Relaxed structures from a DFT study of SiMe3(OH) adsorbed on α-quartz SiO2(0001) with 9.7 geminal silanols per nm²

They can include metastable forms and reference structures, such as a clean host or a free molecule. Learned potentials proposed many of the starting structures, and made any amorphous part.

A slab (C3H38O85Si36), relaxed in r2SCAN+rVV10 with the first 56 atoms held:
162
Lattice="12.8783 0 0 -6.4392 11.153 0 0 0 30" pbc="T T F"
O 4.898 0.035 5
H 0.004 0.703 5.009
O 0.299 1.628 5
H 8.283 2.296 5.009
O 8.578 3.221 5
H 3.683 3.89 5.009
O 3.978 4.815 5
H -0.916 5.483 5.009
O -0.621 6.408 5
H 7.363 7.076 5.009
O 7.658 8.001 5
H 2.764 8.669 5.009
O 3.058 9.595 5
H -1.836 10.263 5.009
H 6.634 0.006 5.192
H 2.035 1.599 5.192
H 10.314 3.192 5.192
H 5.714 4.786 5.192
H 1.115 6.379 5.192
H -3.485 7.972 5.192
H 4.794 9.565 5.192
O 7.541 0.274 5.441
O 2.942 1.867 5.441
O -1.658 3.46 5.441
O 6.621 5.053 5.441
O 2.022 6.647 5.441
O -2.578 8.24 5.441
O 5.701 9.833 5.441
Si 4.106 0.968 6.098
Si -0.493 2.562 6.098
Si 7.786 4.155 6.098
Si 3.187 5.748 6.098
Si -1.413 7.341 6.098
Si 6.866 8.935 6.098
Si 2.267 10.528 6.098
O 9.677 0.513 6.697
O 5.077 2.107 6.697
O 0.478 3.7 6.697
O 8.757 5.293 6.697
O 4.157 6.887 6.697
O -0.442 8.48 6.697
O -5.042 10.073 6.697
O -0.869 1.538 7.291
O 7.41 3.131 7.291
O 2.81 4.724 7.291
O -1.789 6.317 7.291
O 6.49 7.911 7.291
O 1.891 9.504 7.291
O -2.709 11.097 7.291
Si 10.744 0.739 7.89
Si 6.144 2.333 7.89
Si 1.545 3.926 7.89
Si -3.054 5.519 7.89
Si 5.224 7.113 7.89
Si 0.625 8.706 7.89
Si -3.974 10.299 7.89
O 6.61 0.913 8.486
O 2.027 2.513 8.495
O 10.325 4.095 8.454
O 5.684 5.692 8.497
O 1.104 7.298 8.512
O -3.508 8.875 8.481
O 4.777 10.471 8.478
O 10.047 1.566 9.085
O 5.465 3.165 9.099
O 0.862 4.766 9.088
O 9.149 6.345 9.099
O 4.541 7.945 9.094
O -0.064 9.553 9.091
O -4.637 11.142 9.101
Si 1.76 1.482 9.711
Si 10.006 3.069 9.657
Si 5.408 4.657 9.708
Si 0.827 6.252 9.714
Si -3.777 7.843 9.695
Si 4.5 9.44 9.69
Si -0.095 11.044 9.709
O 8.537 3.32 10.266
O 4.917 0.133 10.429
O 0.295 1.692 10.367
O 3.952 4.843 10.383
O -0.633 6.461 10.377
O 7.639 8.036 10.354
O 3.049 9.645 10.368
O 7.502 0.13 10.812
O 2.891 1.724 10.845
O -1.766 3.277 10.812
O 6.537 4.895 10.843
O -2.637 8.088 10.815
O 5.644 9.68 10.805
O 1.958 6.459 10.854
Si 7.869 4.212 11.435
Si 4.188 1.059 11.543
Si -0.449 2.622 11.459
Si 3.244 5.748 11.523
Si -1.342 7.402 11.485
Si 6.936 8.983 11.462
Si 2.351 10.591 11.479
O 0.568 3.771 11.944
O 8.933 5.311 11.947
O 9.868 0.523 11.984
O -0.267 8.491 11.992
O -4.857 10.069 11.951
O 5.221 2.154 12.118
O 4.32 6.822 12.056
O 7.509 3.301 12.711
O 3.698 0.202 12.826
O -0.858 1.788 12.785
O 2.772 4.881 12.809
O -1.806 6.577 12.795
O 6.478 8.166 12.774
O 1.897 9.764 12.79
Si 10.777 0.877 13.278
Si 6.255 2.489 13.332
Si 1.44 4.088 13.269
Si -3.061 5.667 13.259
Si 5.261 7.239 13.308
Si 0.653 8.854 13.278
Si -3.981 10.42 13.268
O 6.95 1.197 14.019
H 1.558 1.862 14.02
O -2.322 4.419 13.978
O 6.052 6.043 14.045
O 1.395 7.614 13.999
O -3.245 9.174 13.987
O 5.086 10.775 13.979
O 1.927 2.769 14.065
H 6.531 0.324 14.16
H 10.152 3.549 14.167
O 0.568 5.077 14.237
H 5.731 5.126 14.23
H 0.977 6.742 14.168
H -3.649 8.298 14.157
H 4.678 9.904 14.167
H -5.91 11.039 14.239
O 1.477 0.127 14.262
H 8.904 1.552 14.297
O 9.857 1.758 14.301
H -0.384 4.875 14.281
H 7.923 6.365 14.252
O 8.882 6.558 14.259
H 3.384 7.965 14.294
O 4.339 8.159 14.303
H -1.223 9.565 14.293
O -0.269 9.757 14.286
O 5.574 3.491 14.403
H 4.918 3.143 15.079
H 3.021 2.657 15.373
O 3.774 2.624 15.999
H -2.734 10.608 16.184
H 5.338 0.003 16.593
H 1.258 1.096 16.993
C -2.133 11.105 16.95
Si 3.638 1.644 17.346
C 1.837 1.549 17.802
H -2.141 10.463 17.835
H 1.422 2.539 18.003
H 5.701 2.579 18.321
H 1.687 0.937 18.695
C 4.668 2.46 18.659
H 4.282 3.451 18.906
H 4.688 1.867 19.575

A slab (C3H38O85Si36), relaxed in r2SCAN+rVV10 with the first 56 atoms held:
162
Lattice="12.8783 0 0 -6.4392 11.153 0 0 0 30" pbc="T T F"
O 4.898 0.035 5
H 0.004 0.703 5.009
O 0.299 1.628 5
H 8.283 2.296 5.009
O 8.578 3.221 5
H 3.683 3.89 5.009
O 3.978 4.815 5
H -0.916 5.483 5.009
O -0.621 6.408 5
H 7.363 7.076 5.009
O 7.658 8.001 5
H 2.764 8.669 5.009
O 3.058 9.595 5
H -1.836 10.263 5.009
H 6.634 0.006 5.192
H 2.035 1.599 5.192
H 10.314 3.192 5.192
H 5.714 4.786 5.192
H 1.115 6.379 5.192
H -3.485 7.972 5.192
H 4.794 9.565 5.192
O 7.541 0.274 5.441
O 2.942 1.867 5.441
O -1.658 3.46 5.441
O 6.621 5.053 5.441
O 2.022 6.647 5.441
O -2.578 8.24 5.441
O 5.701 9.833 5.441
Si 4.106 0.968 6.098
Si -0.493 2.562 6.098
Si 7.786 4.155 6.098
Si 3.187 5.748 6.098
Si -1.413 7.341 6.098
Si 6.866 8.935 6.098
Si 2.267 10.528 6.098
O 9.677 0.513 6.697
O 5.077 2.107 6.697
O 0.478 3.7 6.697
O 8.757 5.293 6.697
O 4.157 6.887 6.697
O -0.442 8.48 6.697
O -5.042 10.073 6.697
O -0.869 1.538 7.291
O 7.41 3.131 7.291
O 2.81 4.724 7.291
O -1.789 6.317 7.291
O 6.49 7.911 7.291
O 1.891 9.504 7.291
O -2.709 11.097 7.291
Si 10.744 0.739 7.89
Si 6.144 2.333 7.89
Si 1.545 3.926 7.89
Si -3.054 5.519 7.89
Si 5.224 7.113 7.89
Si 0.625 8.706 7.89
Si -3.974 10.299 7.89
O 6.627 0.92 8.495
O 2.046 2.502 8.453
O 10.284 4.099 8.497
O 5.703 5.705 8.511
O 1.091 7.282 8.481
O -3.502 8.877 8.477
O 4.771 10.473 8.486
O 10.065 1.571 9.099
O 5.461 3.173 9.089
O 0.87 4.752 9.1
O 9.142 6.352 9.094
O 4.535 7.959 9.091
O -0.038 9.549 9.101
O -4.67 11.126 9.085
Si 1.728 1.476 9.657
Si 10.008 3.063 9.708
Si 5.427 4.659 9.714
Si 0.823 6.25 9.695
Si -3.778 7.847 9.69
Si 4.505 9.451 9.709
Si -0.08 11.042 9.711
O 0.259 1.727 10.266
O 4.895 0.099 10.367
O 8.552 3.25 10.383
O 3.968 4.867 10.377
O -0.638 6.444 10.356
O 7.651 8.051 10.369
O 3.078 9.692 10.43
O 7.491 0.131 10.845
O 2.835 1.685 10.812
O -1.742 3.301 10.843
O 1.964 6.495 10.814
O -2.632 8.089 10.803
O 5.663 9.689 10.812
O 6.56 4.867 10.852
Si -0.409 2.618 11.435
Si 4.151 1.03 11.459
Si 7.845 4.156 11.522
Si 3.259 5.809 11.484
Si -1.341 7.392 11.462
Si 6.952 8.998 11.478
Si 2.349 10.619 11.543
O 5.168 2.179 11.944
O 0.654 3.718 11.947
O 4.334 6.899 11.99
O -0.256 8.477 11.952
O -4.85 10.084 11.983
O 9.821 0.562 12.117
O 8.921 5.23 12.055
O -0.768 1.706 12.711
O 3.741 0.197 12.785
O 7.372 3.29 12.808
O 2.794 4.986 12.794
O -1.801 6.576 12.775
O 6.498 8.171 12.79
O 1.859 9.765 12.828
Si 10.854 0.897 13.332
Si 6.041 2.496 13.268
Si 1.538 4.076 13.258
Si -3.017 5.649 13.307
Si 5.253 7.261 13.277
Si 0.619 8.83 13.27
Si -3.941 10.438 13.278
H 6.161 0.27 14.022
O 2.277 2.828 13.979
O -2.224 4.454 14.045
O 5.995 6.022 14
O 1.355 7.585 13.992
O -3.194 9.184 13.979
O 5.107 10.759 14.023
O 6.529 1.177 14.063
H 1.874 1.958 14.166
O 5.168 3.484 14.237
H 10.334 3.534 14.227
H 5.576 5.149 14.168
H 0.951 6.708 14.159
H -3.602 8.312 14.166
H -1.31 9.449 14.239
H 4.689 9.884 14.159
O 1.578 0.167 14.301
H 4.216 3.283 14.28
H -0.356 4.776 14.25
O 0.604 4.968 14.258
H 7.984 6.373 14.293
O 8.938 6.567 14.302
H 3.377 7.972 14.29
O 4.33 8.165 14.283
O -0.363 9.691 14.262
H -5.814 11.114 14.298
O 10.173 1.904 14.399
H 9.514 1.564 15.077
H 7.618 1.087 15.378
O 8.369 1.07 16.006
H 1.913 9.057 16.2
H 3.536 9.636 16.605
C 2.507 9.565 16.965
H -0.562 10.657 16.995
Si 8.246 0.092 17.356
H 2.513 8.923 17.849
C 0.006 11.12 17.806
H 6.014 0.951 18.004
H 10.288 1.066 18.34
C 9.255 0.933 18.67
H -0.138 10.506 18.699
H 8.852 1.92 18.904
H 9.275 0.349 19.592

A slab (C3H38O85Si36), relaxed in r2SCAN+rVV10 with the first 56 atoms held:
162
Lattice="12.8783 0 0 -6.4392 11.153 0 0 0 30" pbc="T T F"
O 4.898 0.035 5
H 0.004 0.703 5.009
O 0.299 1.628 5
H 8.283 2.296 5.009
O 8.578 3.221 5
H 3.683 3.89 5.009
O 3.978 4.815 5
H -0.916 5.483 5.009
O -0.621 6.408 5
H 7.363 7.076 5.009
O 7.658 8.001 5
H 2.764 8.669 5.009
O 3.058 9.595 5
H -1.836 10.263 5.009
H 6.634 0.006 5.192
H 2.035 1.599 5.192
H 10.314 3.192 5.192
H 5.714 4.786 5.192
H 1.115 6.379 5.192
H -3.485 7.972 5.192
H 4.794 9.565 5.192
O 7.541 0.274 5.441
O 2.942 1.867 5.441
O -1.658 3.46 5.441
O 6.621 5.053 5.441
O 2.022 6.647 5.441
O -2.578 8.24 5.441
O 5.701 9.833 5.441
Si 4.106 0.968 6.098
Si -0.493 2.562 6.098
Si 7.786 4.155 6.098
Si 3.187 5.748 6.098
Si -1.413 7.341 6.098
Si 6.866 8.935 6.098
Si 2.267 10.528 6.098
O 9.677 0.513 6.697
O 5.077 2.107 6.697
O 0.478 3.7 6.697
O 8.757 5.293 6.697
O 4.157 6.887 6.697
O -0.442 8.48 6.697
O -5.042 10.073 6.697
O -0.869 1.538 7.291
O 7.41 3.131 7.291
O 2.81 4.724 7.291
O -1.789 6.317 7.291
O 6.49 7.911 7.291
O 1.891 9.504 7.291
O -2.709 11.097 7.291
Si 10.744 0.739 7.89
Si 6.144 2.333 7.89
Si 1.545 3.926 7.89
Si -3.054 5.519 7.89
Si 5.224 7.113 7.89
Si 0.625 8.706 7.89
Si -3.974 10.299 7.89
O 6.61 0.913 8.486
O 2.027 2.513 8.495
O 10.326 4.095 8.453
O 5.684 5.693 8.497
O 1.104 7.298 8.512
O -3.508 8.875 8.481
O 4.777 10.47 8.477
O 10.048 1.566 9.085
O 5.465 3.165 9.099
O 0.862 4.766 9.089
O 9.149 6.345 9.099
O 4.542 7.946 9.094
O -0.064 9.553 9.091
O -4.637 11.141 9.101
Si 1.76 1.482 9.711
Si 10.007 3.069 9.657
Si 5.408 4.657 9.708
Si 0.827 6.252 9.714
Si -3.777 7.843 9.695
Si 4.501 9.441 9.69
Si -0.095 11.044 9.709
O 8.539 3.321 10.265
O 4.918 0.132 10.43
O 0.296 1.692 10.367
O 3.953 4.844 10.383
O -0.632 6.46 10.377
O 7.64 8.037 10.355
O 3.051 9.645 10.368
O 7.502 0.13 10.812
O 2.891 1.724 10.845
O -1.764 3.278 10.812
O 6.537 4.895 10.842
O -2.636 8.088 10.814
O 5.646 9.682 10.803
O 1.959 6.459 10.853
Si 7.87 4.212 11.435
Si 4.188 1.059 11.543
Si -0.448 2.623 11.46
Si 3.245 5.749 11.523
Si -1.341 7.402 11.484
Si 6.937 8.985 11.462
Si 2.352 10.591 11.478
O 0.569 3.771 11.945
O 8.933 5.311 11.946
O 9.868 0.524 11.983
O -0.265 8.491 11.99
O -4.856 10.07 11.951
O 5.222 2.154 12.117
O 4.321 6.823 12.056
O 7.511 3.3 12.71
O 3.699 0.204 12.827
O -0.858 1.789 12.785
O 2.773 4.882 12.809
O -1.805 6.579 12.794
O 6.478 8.169 12.775
O 1.899 9.764 12.789
Si 10.777 0.878 13.278
Si 6.255 2.49 13.331
Si 1.442 4.088 13.269
Si -3.061 5.668 13.258
Si 5.262 7.241 13.307
Si 0.654 8.854 13.276
Si -3.98 10.422 13.269
O 6.948 1.199 14.023
H 1.561 1.863 14.023
O -2.322 4.42 13.978
O 6.054 6.046 14.045
O 1.395 7.614 13.999
O -3.244 9.176 13.989
O 5.085 10.776 13.979
O 1.931 2.77 14.066
H 6.53 0.324 14.158
H 10.153 3.551 14.166
O 0.57 5.077 14.238
H 5.734 5.127 14.227
H 0.977 6.742 14.168
H -3.649 8.299 14.157
H 4.677 9.905 14.166
H -5.908 11.04 14.24
O 1.478 0.129 14.263
H 8.905 1.554 14.298
O 9.857 1.76 14.301
H -0.383 4.875 14.28
H 7.923 6.368 14.25
O 8.883 6.56 14.258
H 3.384 7.965 14.293
O 4.339 8.16 14.302
H -1.222 9.566 14.29
O -0.268 9.758 14.282
O 5.574 3.496 14.399
H 4.917 3.152 15.077
H 3.022 2.666 15.383
O 3.777 2.645 16.006
H -2.716 10.63 16.189
H 5.36 0.029 16.575
C -2.105 11.126 16.947
H 1.283 1.115 17.04
Si 3.668 1.663 17.354
C 1.874 1.564 17.842
H -2.098 10.482 17.83
H 1.462 2.552 18.054
H 5.746 2.602 18.293
C 4.719 2.484 18.648
H 1.74 0.946 18.733
H 4.337 3.476 18.896
H 4.752 1.895 19.566

A slab (C3H38O85Si36), relaxed in r2SCAN+rVV10 with the first 56 atoms held:
162
Lattice="12.8783 0 0 -6.4392 11.153 0 0 0 30" pbc="T T F"
O 4.898 0.035 5
H 0.004 0.703 5.009
O 0.299 1.628 5
H 8.283 2.296 5.009
O 8.578 3.221 5
H 3.683 3.89 5.009
O 3.978 4.815 5
H -0.916 5.483 5.009
O -0.621 6.408 5
H 7.363 7.076 5.009
O 7.658 8.001 5
H 2.764 8.669 5.009
O 3.058 9.595 5
H -1.836 10.263 5.009
H 6.634 0.006 5.192
H 2.035 1.599 5.192
H 10.314 3.192 5.192
H 5.714 4.786 5.192
H 1.115 6.379 5.192
H -3.485 7.972 5.192
H 4.794 9.565 5.192
O 7.541 0.274 5.441
O 2.942 1.867 5.441
O -1.658 3.46 5.441
O 6.621 5.053 5.441
O 2.022 6.647 5.441
O -2.578 8.24 5.441
O 5.701 9.833 5.441
Si 4.106 0.968 6.098
Si -0.493 2.562 6.098
Si 7.786 4.155 6.098
Si 3.187 5.748 6.098
Si -1.413 7.341 6.098
Si 6.866 8.935 6.098
Si 2.267 10.528 6.098
O 9.677 0.513 6.697
O 5.077 2.107 6.697
O 0.478 3.7 6.697
O 8.757 5.293 6.697
O 4.157 6.887 6.697
O -0.442 8.48 6.697
O -5.042 10.073 6.697
O -0.869 1.538 7.291
O 7.41 3.131 7.291
O 2.81 4.724 7.291
O -1.789 6.317 7.291
O 6.49 7.911 7.291
O 1.891 9.504 7.291
O -2.709 11.097 7.291
Si 10.744 0.739 7.89
Si 6.144 2.333 7.89
Si 1.545 3.926 7.89
Si -3.054 5.519 7.89
Si 5.224 7.113 7.89
Si 0.625 8.706 7.89
Si -3.974 10.299 7.89
O 6.61 0.913 8.486
O 2.027 2.513 8.495
O 10.326 4.095 8.453
O 5.684 5.692 8.497
O 1.104 7.299 8.512
O -3.508 8.875 8.481
O 4.777 10.47 8.477
O 10.048 1.566 9.085
O 5.465 3.165 9.099
O 0.862 4.766 9.089
O 9.149 6.345 9.099
O 4.542 7.946 9.094
O -0.064 9.553 9.091
O -4.637 11.141 9.101
Si 1.76 1.482 9.711
Si 10.008 3.069 9.657
Si 5.408 4.657 9.708
Si 0.828 6.252 9.714
Si -3.776 7.843 9.695
Si 4.501 9.441 9.69
Si -0.095 11.044 9.709
O 8.539 3.321 10.265
O 4.918 0.132 10.43
O 0.296 1.692 10.368
O 3.953 4.843 10.383
O -0.632 6.46 10.377
O 7.641 8.037 10.356
O 3.051 9.646 10.368
O 7.503 0.13 10.812
O 2.892 1.724 10.845
O -1.764 3.278 10.812
O 6.538 4.895 10.842
O -2.635 8.088 10.813
O 5.646 9.682 10.803
O 1.96 6.459 10.853
Si 7.871 4.212 11.434
Si 4.189 1.059 11.543
Si -0.448 2.623 11.46
Si 3.245 5.748 11.523
Si -1.341 7.402 11.484
Si 6.938 8.985 11.462
Si 2.353 10.591 11.478
O 0.57 3.771 11.946
O 8.934 5.312 11.946
O 9.869 0.525 11.984
O -0.265 8.492 11.99
O -4.856 10.071 11.952
O 5.223 2.154 12.117
O 4.321 6.823 12.056
O 7.512 3.3 12.709
O 3.699 0.204 12.827
O -0.858 1.789 12.786
O 2.773 4.881 12.809
O -1.805 6.579 12.795
O 6.478 8.169 12.775
O 1.899 9.764 12.789
Si 10.777 0.878 13.278
Si 6.256 2.491 13.331
Si 1.443 4.089 13.27
Si -3.061 5.669 13.258
Si 5.262 7.242 13.308
Si 0.654 8.854 13.276
Si -3.98 10.423 13.27
O 6.948 1.2 14.023
H 1.562 1.864 14.025
O -2.322 4.421 13.978
O 6.055 6.047 14.045
O 1.396 7.615 13.999
O -3.244 9.176 13.989
O 5.085 10.776 13.981
O 1.93 2.771 14.069
H 6.53 0.325 14.157
H 10.153 3.551 14.166
O 0.57 5.078 14.237
H 5.735 5.127 14.227
H 0.978 6.743 14.168
H -3.649 8.3 14.158
H 4.677 9.905 14.167
H -5.908 11.041 14.242
O 1.479 0.13 14.264
H 8.904 1.555 14.297
O 9.857 1.76 14.301
H -0.382 4.877 14.281
H 7.923 6.368 14.25
O 8.883 6.561 14.258
H 3.385 7.965 14.294
O 4.339 8.16 14.303
H -1.221 9.566 14.29
O -0.268 9.759 14.282
O 5.575 3.498 14.398
H 4.917 3.155 15.076
H 3.023 2.669 15.387
O 3.78 2.652 16.008
H -2.713 10.638 16.192
H 5.366 0.035 16.57
C -2.098 11.134 16.947
H 1.292 1.124 17.058
Si 3.679 1.671 17.357
H -2.087 10.49 17.83
C 1.889 1.572 17.857
H 1.479 2.561 18.072
H 5.765 2.607 18.28
C 4.74 2.492 18.643
H 1.76 0.955 18.748
H 4.362 3.485 18.894
H 4.781 1.903 19.561

A slab (C3H38O85Si36), relaxed in r2SCAN+rVV10 with the first 56 atoms held:
162
Lattice="12.8783 0 0 -6.4392 11.153 0 0 0 30" pbc="T T F"
O 4.898 0.035 5
H 0.004 0.703 5.009
O 0.299 1.628 5
H 8.283 2.296 5.009
O 8.578 3.221 5
H 3.683 3.89 5.009
O 3.978 4.815 5
H -0.916 5.483 5.009
O -0.621 6.408 5
H 7.363 7.076 5.009
O 7.658 8.001 5
H 2.764 8.669 5.009
O 3.058 9.595 5
H -1.836 10.263 5.009
H 6.634 0.006 5.192
H 2.035 1.599 5.192
H 10.314 3.192 5.192
H 5.714 4.786 5.192
H 1.115 6.379 5.192
H -3.485 7.972 5.192
H 4.794 9.565 5.192
O 7.541 0.274 5.441
O 2.942 1.867 5.441
O -1.658 3.46 5.441
O 6.621 5.053 5.441
O 2.022 6.647 5.441
O -2.578 8.24 5.441
O 5.701 9.833 5.441
Si 4.106 0.968 6.098
Si -0.493 2.562 6.098
Si 7.786 4.155 6.098
Si 3.187 5.748 6.098
Si -1.413 7.341 6.098
Si 6.866 8.935 6.098
Si 2.267 10.528 6.098
O 9.677 0.513 6.697
O 5.077 2.107 6.697
O 0.478 3.7 6.697
O 8.757 5.293 6.697
O 4.157 6.887 6.697
O -0.442 8.48 6.697
O -5.042 10.073 6.697
O -0.869 1.538 7.291
O 7.41 3.131 7.291
O 2.81 4.724 7.291
O -1.789 6.317 7.291
O 6.49 7.911 7.291
O 1.891 9.504 7.291
O -2.709 11.097 7.291
Si 10.744 0.739 7.89
Si 6.144 2.333 7.89
Si 1.545 3.926 7.89
Si -3.054 5.519 7.89
Si 5.224 7.113 7.89
Si 0.625 8.706 7.89
Si -3.974 10.299 7.89
O 6.628 0.914 8.48
O 2.013 2.504 8.481
O 10.292 4.1 8.491
O 5.695 5.691 8.482
O 1.096 7.285 8.483
O -3.502 8.88 8.488
O 4.783 10.475 8.489
O 10.064 1.575 9.095
O 5.466 3.166 9.096
O 0.865 4.761 9.096
O 9.146 6.356 9.095
O 4.547 7.948 9.095
O -0.052 9.539 9.095
O -4.654 11.133 9.095
Si 1.744 1.475 9.696
Si 10.024 3.067 9.704
Si 5.427 4.661 9.697
Si 0.825 6.257 9.699
Si -3.772 7.849 9.703
Si 4.509 9.441 9.701
Si -0.09 11.036 9.691
O 4.888 0.097 10.343
O 0.292 1.68 10.374
O 8.574 3.27 10.389
O 3.975 4.868 10.374
O -0.621 6.474 10.384
O 7.655 8.058 10.381
O 3.052 9.652 10.366
O 7.482 0.114 10.822
O 2.888 1.722 10.81
O -1.708 3.305 10.821
O 6.571 4.901 10.814
O 1.97 6.492 10.816
O -2.631 8.085 10.824
O 5.645 9.67 10.829
Si 4.186 1.027 11.463
Si -0.412 2.619 11.486
Si 7.862 4.217 11.49
Si 3.267 5.811 11.48
Si -1.334 7.41 11.496
Si 6.948 8.994 11.495
Si 2.345 10.586 11.482
O 9.852 0.532 11.983
O 5.261 2.119 11.969
O 0.662 3.709 11.993
O 8.932 5.308 12
O 4.334 6.907 11.984
O -0.278 8.512 12.014
O -4.871 10.091 12.008
O 3.745 0.184 12.761
O -0.864 1.79 12.798
O 7.393 3.399 12.805
O 2.822 4.982 12.796
O -1.781 6.567 12.801
O 6.499 8.151 12.803
O 1.909 9.747 12.791
Si 10.761 0.885 13.279
Si 6.164 2.456 13.271
Si 1.579 4.066 13.282
Si -3.027 5.661 13.289
Si 5.241 7.255 13.282
Si 0.654 8.857 13.297
Si -3.935 10.45 13.29
O 6.936 1.224 13.977
O 2.349 2.824 13.979
O -2.283 4.408 13.994
O 5.971 5.992 13.99
O 1.399 7.594 13.985
O -3.205 9.191 13.99
O 5.062 10.787 13.989
H 0.614 0.019 14.237
H 6.517 0.376 14.236
H 1.966 1.949 14.195
H 4.234 3.156 14.17
H 10.184 3.541 14.183
H 5.542 5.145 14.201
H 0.984 6.733 14.186
H -3.621 8.331 14.188
H 4.653 9.92 14.18
O 1.57 0.198 14.292
H 8.882 1.586 14.272
O 9.836 1.781 14.287
O 5.195 3.274 14.317
H -0.299 4.754 14.29
O 0.655 4.946 14.305
H 7.977 6.357 14.296
O 8.93 6.55 14.308
H 3.363 7.957 14.278
O 4.318 8.147 14.295
O -0.217 9.761 14.338
H -1.18 9.638 14.373
H 4.757 1.588 15.598
O 4.355 0.725 15.744
H -4.131 9.73 16.617
H 1.465 1.49 16.776
H -2.509 9.218 17.09
Si 3.69 0.521 17.259
H 2.575 2.738 17.347
C -3.322 9.907 17.327
C 2.263 1.7 17.491
H -3.689 9.66 18.326
H 5.85 0.18 18.423
C 4.999 0.852 18.547
H 1.842 1.622 18.496
H 5.373 1.877 18.48
H 4.608 0.714 19.558
